Relaxed structures from a DFT study of the reaction SiHCl3(g) + H* → SiHCl2* + HCl(g) (exchange with a surface group; the two bonds swap partners) at a surface Ge atom on H-covered Ge(111)

They can include metastable forms and reference structures, such as a clean host or a free molecule. Learned potentials proposed many of the starting structures, and made any amorphous part.

A slab (Cl3Ge72H19Si), relaxed in r2SCAN+rVV10 with the first 27 atoms held:
95
Lattice="12.0007 0 0 -6.0004 10.3929 0 0 0 32.5" pbc="T T F"
H 0 0 6
H 4 0 6
H 8.001 0 6
H -2 3.464 6
H 2 3.464 6
H 6 3.464 6
H -4 6.929 6
H 0 6.929 6
H 4 6.929 6
Ge 0 0 7.54
Ge 4 0 7.54
Ge 8.001 0 7.54
Ge -2 3.464 7.54
Ge 2 3.464 7.54
Ge 6 3.464 7.54
Ge -4 6.929 7.54
Ge 0 6.929 7.54
Ge 4 6.929 7.54
Ge 0 2.309 8.357
Ge 4 2.309 8.357
Ge 8.001 2.309 8.357
Ge -2 5.774 8.357
Ge 2 5.774 8.357
Ge 6 5.774 8.357
Ge -4 9.238 8.357
Ge 0 9.238 8.357
Ge 4 9.238 8.357
Ge 0.003 2.309 10.796
Ge 4.004 2.308 10.793
Ge 8.002 2.308 10.793
Ge -1.996 5.772 10.796
Ge 2.002 5.772 10.796
Ge 6.003 5.769 10.794
Ge -3.994 9.238 10.794
Ge 0.002 9.238 10.793
Ge 3.999 9.239 10.794
Ge 2.006 1.155 11.613
Ge 6.004 1.152 11.612
Ge 10.003 1.155 11.613
Ge 0.004 4.616 11.62
Ge 4.003 4.614 11.613
Ge 8.006 4.614 11.613
Ge -1.993 8.081 11.613
Ge 2.001 8.081 11.613
Ge 6.004 8.081 11.594
Ge 6.006 8.08 14.03
Ge 2.009 1.155 14.06
Ge 6.007 1.151 14.058
Ge 10.004 1.155 14.059
Ge 0.007 4.615 14.071
Ge 4.005 4.611 14.06
Ge 8.009 4.611 14.06
Ge -1.989 8.08 14.059
Ge 2.002 8.08 14.059
Ge -1.991 3.46 14.895
Ge 2.007 3.46 14.896
Ge 6.008 3.459 14.878
Ge -3.998 6.927 14.851
Ge 0.008 6.923 14.895
Ge 4.013 6.927 14.851
Ge -5.992 10.383 14.851
Ge -1.991 10.388 14.878
Ge 2.007 10.389 14.878
Ge -1.992 3.458 17.345
Ge 2.011 3.457 17.345
Ge 6.01 3.458 17.32
Ge 0.01 6.925 17.345
Ge 4.021 6.93 17.284
Ge 7.997 6.931 17.283
Ge -1.99 10.387 17.32
Ge 2.009 10.388 17.32
Ge 6.01 10.374 17.283
Ge 0.011 2.272 18.093
Ge 4.017 2.3 18.113
Ge 8.007 2.3 18.113
Ge -2.017 5.784 18.09
Ge 2.038 5.783 18.093
Ge 6.011 5.772 18.087
Ge -3.994 9.23 18.087
Ge 0.011 9.238 18.113
Ge 4.015 9.229 18.086
H 0.013 2.163 19.632
H -2.106 5.836 19.629
H 2.132 5.833 19.631
H 6.014 5.79 19.628
H -4.008 9.219 19.628
H 4.033 9.218 19.627
H 4.03 2.293 19.654
H 7.998 2.293 19.655
H 0.013 9.249 19.654
H 0.017 4.609 19.95
Si 0.001 4.613 21.412
Cl 1.65 3.645 22.095
Cl -1.674 3.663 22.059
Cl 0.003 6.533 22.071

A slab (Cl3Ge72H19Si), relaxed in r2SCAN+rVV10 with the first 27 atoms held:
95
Lattice="12.0007 0 0 -6.0004 10.3929 0 0 0 32.5" pbc="T T F"
H 0 0 6
H 4 0 6
H 8.001 0 6
H -2 3.464 6
H 2 3.464 6
H 6 3.464 6
H -4 6.929 6
H 0 6.929 6
H 4 6.929 6
Ge 0 0 7.54
Ge 4 0 7.54
Ge 8.001 0 7.54
Ge -2 3.464 7.54
Ge 2 3.464 7.54
Ge 6 3.464 7.54
Ge -4 6.929 7.54
Ge 0 6.929 7.54
Ge 4 6.929 7.54
Ge 0 2.309 8.357
Ge 4 2.309 8.357
Ge 8.001 2.309 8.357
Ge -2 5.774 8.357
Ge 2 5.774 8.357
Ge 6 5.774 8.357
Ge -4 9.238 8.357
Ge 0 9.238 8.357
Ge 4 9.238 8.357
Ge 0.002 2.31 10.795
Ge 4.003 2.308 10.794
Ge 8.003 2.308 10.794
Ge -1.998 5.772 10.795
Ge 2.002 5.772 10.795
Ge 6.003 5.772 10.794
Ge -3.996 9.236 10.795
Ge 0.002 9.237 10.794
Ge 4.001 9.236 10.795
Ge 2.003 1.152 11.609
Ge 6.004 1.153 11.611
Ge 10.005 1.152 11.609
Ge 0.004 4.619 11.615
Ge 4.004 4.616 11.611
Ge 8.004 4.616 11.611
Ge -1.994 8.079 11.615
Ge 2.002 8.079 11.615
Ge 6.004 8.082 11.608
Ge 2.004 1.15 14.054
Ge 6.006 1.152 14.056
Ge 10.009 1.15 14.054
Ge 0.006 4.619 14.063
Ge 4.007 4.615 14.057
Ge 8.006 4.615 14.057
Ge -1.991 8.078 14.062
Ge 2.003 8.078 14.062
Ge 6.006 8.082 14.052
Ge -1.992 3.458 14.871
Ge 2.008 3.457 14.872
Ge 6.008 3.46 14.876
Ge -3.995 6.925 14.869
Ge 0.008 6.924 14.899
Ge 4.01 6.925 14.87
Ge -5.993 10.388 14.877
Ge -1.994 10.389 14.871
Ge 2.009 10.389 14.87
Ge -1.991 3.453 17.31
Ge 2.01 3.452 17.311
Ge 6.01 3.459 17.318
Ge -3.997 6.926 17.307
Ge 4.015 6.925 17.308
Ge -5.992 10.387 17.32
Ge -1.995 10.39 17.31
Ge 2.013 10.391 17.309
Ge 0.01 6.924 17.353
Ge 0.01 2.304 18.102
Ge 4.011 2.303 18.099
Ge 8.012 2.303 18.099
Ge -2.007 5.759 18.094
Ge 2.029 5.757 18.096
Ge 6.011 5.768 18.098
Ge -3.989 9.231 18.101
Ge 4.009 9.23 18.099
Ge 0.01 9.252 18.098
H 0.013 2.305 19.643
H 4.009 2.299 19.641
H 8.019 2.299 19.641
H -2.064 5.728 19.635
H 2.089 5.726 19.637
H 6.014 5.774 19.64
H -3.98 9.225 19.642
H 4.004 9.223 19.641
H 0.013 9.313 19.64
H 0.023 6.953 20.287
Si -0.025 6.771 21.736
Cl -0.06 4.785 22.159
Cl -1.702 7.66 22.458
Cl 1.62 7.623 22.565

A slab (Cl3Ge72H19Si), relaxed in r2SCAN+rVV10 with the first 27 atoms held:
95
Lattice="12.0007 0 0 -6.0004 10.3929 0 0 0 32.5" pbc="T T F"
H 0 0 6
H 4 0 6
H 8.001 0 6
H -2 3.464 6
H 2 3.464 6
H 6 3.464 6
H -4 6.929 6
H 0 6.929 6
H 4 6.929 6
Ge 0 0 7.54
Ge 4 0 7.54
Ge 8.001 0 7.54
Ge -2 3.464 7.54
Ge 2 3.464 7.54
Ge 6 3.464 7.54
Ge -4 6.929 7.54
Ge 0 6.929 7.54
Ge 4 6.929 7.54
Ge 0 2.309 8.357
Ge 4 2.309 8.357
Ge 8.001 2.309 8.357
Ge -2 5.774 8.357
Ge 2 5.774 8.357
Ge 6 5.774 8.357
Ge -4 9.238 8.357
Ge 0 9.238 8.357
Ge 4 9.238 8.357
Ge 0.005 2.308 10.795
Ge 4.005 2.306 10.794
Ge 8.005 2.307 10.794
Ge -1.995 5.771 10.795
Ge 2.005 5.771 10.795
Ge 6.005 5.77 10.794
Ge -3.994 9.235 10.794
Ge 0.005 9.235 10.794
Ge 4.005 9.235 10.795
Ge 2.006 1.151 11.61
Ge 6.007 1.151 11.611
Ge 10.007 1.151 11.61
Ge 0.008 4.616 11.614
Ge 4.007 4.614 11.611
Ge 8.007 4.615 11.611
Ge -1.992 8.079 11.612
Ge 2.006 8.079 11.612
Ge 6.009 8.08 11.607
Ge 2.01 1.149 14.055
Ge 6.011 1.148 14.057
Ge 10.01 1.148 14.056
Ge 0.011 4.614 14.061
Ge 4.01 4.611 14.057
Ge 8.011 4.613 14.057
Ge -1.987 8.077 14.059
Ge 2.009 8.076 14.059
Ge 6.014 8.078 14.051
Ge -1.988 3.457 14.873
Ge 2.011 3.455 14.879
Ge 6.013 3.456 14.874
Ge -3.987 6.922 14.873
Ge 0.013 6.922 14.886
Ge 4.016 6.922 14.865
Ge -5.989 10.384 14.871
Ge -1.989 10.386 14.873
Ge 2.012 10.385 14.874
Ge 2.014 3.449 17.322
Ge -1.986 3.455 17.313
Ge 6.016 3.454 17.316
Ge -3.982 6.921 17.314
Ge 0.015 6.92 17.333
Ge 4.023 6.921 17.302
Ge -5.986 10.382 17.311
Ge -1.986 10.385 17.313
Ge 2.015 10.384 17.315
Ge 0.011 2.295 18.098
Ge 4.019 2.298 18.102
Ge 8.018 2.299 18.098
Ge -1.986 5.76 18.104
Ge 2.028 5.763 18.082
Ge 6.02 5.765 18.093
Ge -3.984 9.23 18.097
Ge 0.015 9.234 18.102
Ge 4.016 9.226 18.095
H -0.002 2.278 19.638
H 4.024 2.294 19.644
H 8.021 2.298 19.641
H -2.001 5.748 19.645
H 2.07 5.766 19.622
H 6.018 5.769 19.636
H -3.982 9.235 19.64
H 4.019 9.216 19.638
H 0.014 9.256 19.643
Cl 0.151 6.869 21.803
Cl 1.333 3.767 21.929
H 2.927 6.159 22.049
Si 1.629 5.684 22.537
Cl 1.604 5.759 24.566

A slab (Cl2Ge72H18Si), relaxed in r2SCAN+rVV10 with the first 27 atoms held:
93
Lattice="12.0007 0 0 -6.0004 10.3929 0 0 0 32.5" pbc="T T F"
H 0 0 6
H 4 0 6
H 8.001 0 6
H -2 3.464 6
H 2 3.464 6
H 6 3.464 6
H -4 6.929 6
H 0 6.929 6
H 4 6.929 6
Ge 0 0 7.54
Ge 4 0 7.54
Ge 8.001 0 7.54
Ge -2 3.464 7.54
Ge 2 3.464 7.54
Ge 6 3.464 7.54
Ge -4 6.929 7.54
Ge 0 6.929 7.54
Ge 4 6.929 7.54
Ge 0 2.309 8.357
Ge 4 2.309 8.357
Ge 8.001 2.309 8.357
Ge -2 5.774 8.357
Ge 2 5.774 8.357
Ge 6 5.774 8.357
Ge -4 9.238 8.357
Ge 0 9.238 8.357
Ge 4 9.238 8.357
Ge 0.001 2.306 10.794
Ge 4.008 2.307 10.793
Ge 8.002 2.309 10.793
Ge -1.998 5.772 10.796
Ge 2.003 5.774 10.795
Ge 6.004 5.769 10.793
Ge -3.995 9.235 10.795
Ge 0.003 9.237 10.796
Ge 4.005 9.236 10.794
Ge 2.008 1.153 11.603
Ge 6.007 1.152 11.611
Ge 10.001 1.154 11.609
Ge 0.004 4.617 11.614
Ge 4.004 4.615 11.612
Ge 8.006 4.616 11.612
Ge -1.991 8.079 11.612
Ge 2.005 8.083 11.615
Ge 6.004 8.077 11.603
Ge 2.011 1.153 14.044
Ge 6.008 8.078 14.044
Ge 6.011 1.15 14.057
Ge 10.003 1.152 14.054
Ge 0.004 4.615 14.064
Ge 4.007 4.614 14.059
Ge 8.008 4.613 14.058
Ge -1.989 8.079 14.058
Ge 2.005 8.082 14.064
Ge -5.988 10.387 14.844
Ge -1.993 3.458 14.882
Ge 2.005 3.457 14.871
Ge 6.01 3.459 14.878
Ge -3.993 6.925 14.865
Ge 0.01 6.923 14.891
Ge 4.01 6.924 14.873
Ge -1.993 10.391 14.866
Ge 2.01 10.39 14.883
Ge 2.005 3.449 17.314
Ge -1.991 3.458 17.324
Ge 6.009 3.456 17.32
Ge -3.99 6.922 17.302
Ge -0.001 6.926 17.343
Ge 4.019 6.933 17.318
Ge -5.985 10.385 17.273
Ge -1.992 10.386 17.303
Ge 2.011 10.385 17.328
Ge 0.006 2.284 18.089
Ge 4.011 2.298 18.098
Ge 8.011 2.302 18.107
Ge -2.002 5.766 18.113
Ge 2.017 5.765 18.1
Ge 6.017 5.768 18.098
Ge -3.994 9.233 18.081
Ge 0.003 9.243 18.111
Ge 4.028 9.246 18.095
H 0.008 2.218 19.626
H 4.008 2.284 19.641
H 8.013 2.305 19.649
H 6.024 5.774 19.64
H -4.007 9.241 19.623
H -0.028 9.265 19.65
H 4.091 9.282 19.63
H -2.039 5.776 19.652
Si 2.141 5.696 20.47
H 3.345 5.003 20.977
Cl 0.511 4.715 21.248
Cl 2.179 7.599 21.244
